Relaxed structures from a DFT study of rutile TiO2 with 2 Al for Ti and 1 O vacancy in 16 formula units; lowest arrangement found, (101) film clamped to the lattice of MoO2

They can include metastable forms, forms that only their symmetry keeps from distorting, and reference structures, such as a clean host or a free molecule. Many lattices were held, and may come from another functional. Learned potentials proposed many of the starting structures, and made any amorphous part.

A crystal, started in the dimerised rutile structure (MoO2), loosely relaxed in PBEsol with the lattice free:
{"group": "P2_1/c", "cell": {"a": 5.528, "b": 4.858, "c": 5.618, "beta": 120.32}, "sites": [["Mo", "4e", 0.2312, 0.0069, 0.7159], ["O", "4e", 0.1115, 0.7183, 0.8784], ["O", "4e", 0.391, 0.198, 0.0927]]}

A crystal, started in the rutile structure (2 Al, 31 O and 14 Ti atoms), relaxed in PBEsol while clamped as a (101) film:
47
Lattice="4.2417 4.9521 5.9108 5.1102 4.8734 -5.6688 -4.147 4.7391 -5.9113" pbc="T T T"
O 1.781 8.762 -10.111
O -0.632 8.123 -8.613
Ti 3.241 12.33 -7.408
O 1.568 8.782 -7.187
Ti 2.898 7.188 -7.144
O -0.954 8.003 -5.857
O 1.918 6.37 -5.805
Ti 0.252 9.327 -5.835
Ti 0.355 4.769 -5.745
O 3.778 8.184 -5.747
O 3.73 12.922 -5.718
Ti 5.059 9.596 -5.623
O -0.545 5.715 -4.444
O 1.365 8.813 -4.376
O 1.328 3.898 -4.345
O 4.126 5.802 -4.278
O 4.088 10.623 -4.339
Ti 2.703 7.204 -4.235
O 5.977 8.81 -4.231
O -1.022 8.17 -3.085
O -1.12 3.31 -2.964
O 1.724 6.398 -2.902
Ti 0.174 4.719 -2.841
O 6.373 6.486 -2.793
O 3.555 8.229 -2.849
O 6.363 11.324 -2.799
Ti 5.082 5.145 -2.706
Ti 4.848 9.643 -2.736
O -0.755 5.756 -1.556
Al 2.399 2.412 -1.394
O 1.076 3.906 -1.442
O 1.131 8.822 -1.444
O 5.793 8.808 -1.355
O 3.912 10.631 -1.421
O 3.977 5.854 -1.335
Ti 2.408 7.335 -1.342
Ti 0.166 0.196 -0.03
O 1.415 1.542 -0.011
O 1.483 6.441 -0.022
O 3.333 8.264 0.062
Al 2.211 2.451 1.435
O 3.693 5.808 1.43
Ti 2.163 7.359 1.533
Ti 7.093 7.6 1.794
Ti 4.635 5.148 2.907
O 5.907 6.519 3.007
O 3.459 5.851 4.364

A crystal, started in the dimerised rutile structure (MoO2), loosely relaxed in r2SCAN+rVV10 with the lattice free:
{"group": "P2_1/c", "cell": {"a": 5.52, "b": 4.868, "c": 5.625, "beta": 120.14}, "sites": [["Mo", "4e", 0.2299, 0.0081, 0.7132], ["O", "4e", 0.1134, 0.7164, 0.8764], ["O", "4e", 0.3894, 0.1956, 0.0927]]}

A crystal, started in the rutile structure (2 Al, 31 O and 14 Ti atoms), relaxed in r2SCAN+rVV10 while clamped as a (101) film:
47
Lattice="4.2097 4.9514 5.9219 5.1223 4.8751 -5.6816 -4.1177 4.7448 -5.9219" pbc="T T T"
O 1.819 8.774 -10.126
O -0.602 8.121 -8.623
Ti 3.268 12.34 -7.42
Ti 2.925 7.185 -7.169
O 1.594 8.797 -7.197
O -0.934 8.005 -5.867
Ti 0.267 9.335 -5.85
Ti 0.373 4.787 -5.766
O 1.925 6.377 -5.819
O 3.795 8.18 -5.754
O 3.759 12.942 -5.727
Ti 5.071 9.598 -5.645
O -0.533 5.72 -4.45
O 1.378 8.829 -4.387
O 1.341 3.904 -4.347
O 4.125 5.803 -4.285
Ti 2.717 7.197 -4.253
O 4.084 10.625 -4.347
O 5.982 8.817 -4.236
O -1.01 8.167 -3.094
O -1.106 3.308 -2.962
Ti 0.192 4.723 -2.855
O 1.724 6.4 -2.91
O 3.556 8.229 -2.85
O 6.372 6.492 -2.811
Ti 4.849 9.645 -2.752
O 6.352 11.33 -2.809
Ti 5.097 5.143 -2.719
O -0.753 5.758 -1.555
Al 2.395 2.412 -1.393
O 1.082 3.91 -1.439
Ti 2.422 7.325 -1.35
O 1.134 8.83 -1.447
O 5.786 8.815 -1.354
O 3.9 10.634 -1.42
O 3.972 5.863 -1.338
Ti 0.168 0.184 -0.033
O 1.409 1.546 -0.011
O 1.475 6.444 -0.025
O 3.322 8.268 0.067
Al 2.202 2.451 1.434
O 3.671 5.814 1.436
Ti 2.164 7.348 1.529
Ti 7.074 7.603 1.795
Ti 4.623 5.144 2.913
O 5.877 6.524 3.024
O 3.423 5.849 4.375

A crystal, started in the dimerised rutile structure (MoO2), loosely relaxed in LDA with the lattice free:
{"group": "P2_1/c", "cell": {"a": 5.492, "b": 4.828, "c": 5.581, "beta": 120.25}, "sites": [["Mo", "4e", 0.2319, 0.0068, 0.7165], ["O", "4e", 0.1119, 0.718, 0.8782], ["O", "4e", 0.391, 0.1974, 0.0929]]}

A crystal, started in the rutile structure (2 Al, 31 O and 14 Ti atoms), relaxed in LDA while clamped as a (101) film:
47
Lattice="4.1607 4.9042 5.8555 5.0913 4.8435 -5.6292 -4.0719 4.7243 -5.8555" pbc="T T T"
O 1.824 8.72 -10.016
O -0.568 8.092 -8.529
Ti 3.252 12.265 -7.347
Ti 2.914 7.152 -7.091
O 1.594 8.736 -7.122
O 1.914 6.327 -5.769
O -0.913 7.958 -5.8
Ti 0.278 9.28 -5.789
Ti 0.401 4.762 -5.708
O 3.77 8.133 -5.698
O 3.745 12.863 -5.666
Ti 5.056 9.553 -5.595
O -0.521 5.687 -4.408
O 1.346 3.884 -4.304
O 4.097 5.763 -4.251
O 1.374 8.761 -4.338
O 4.06 10.561 -4.312
Ti 2.7 7.165 -4.208
O 5.941 8.756 -4.195
O -0.988 8.131 -3.056
O -1.09 3.291 -2.932
O 1.705 6.344 -2.889
Ti 0.207 4.718 -2.828
O 6.319 6.445 -2.775
O 3.533 8.172 -2.825
O 6.294 11.235 -2.794
Ti 5.048 5.094 -2.702
Ti 4.825 9.598 -2.731
O -0.742 5.732 -1.545
Al 2.374 2.388 -1.382
O 1.074 3.885 -1.422
O 1.127 8.764 -1.434
O 3.865 10.56 -1.418
O 3.93 5.817 -1.333
Ti 2.411 7.265 -1.335
O 5.743 8.753 -1.34
Ti 0.153 0.167 -0.028
O 1.387 1.525 -0.013
O 1.449 6.385 -0.034
O 3.296 8.199 0.063
Al 2.176 2.425 1.42
O 3.624 5.762 1.41
Ti 2.154 7.285 1.518
Ti 7.01 7.537 1.771
Ti 4.563 5.088 2.888
O 5.82 6.467 2.966
O 3.383 5.797 4.315
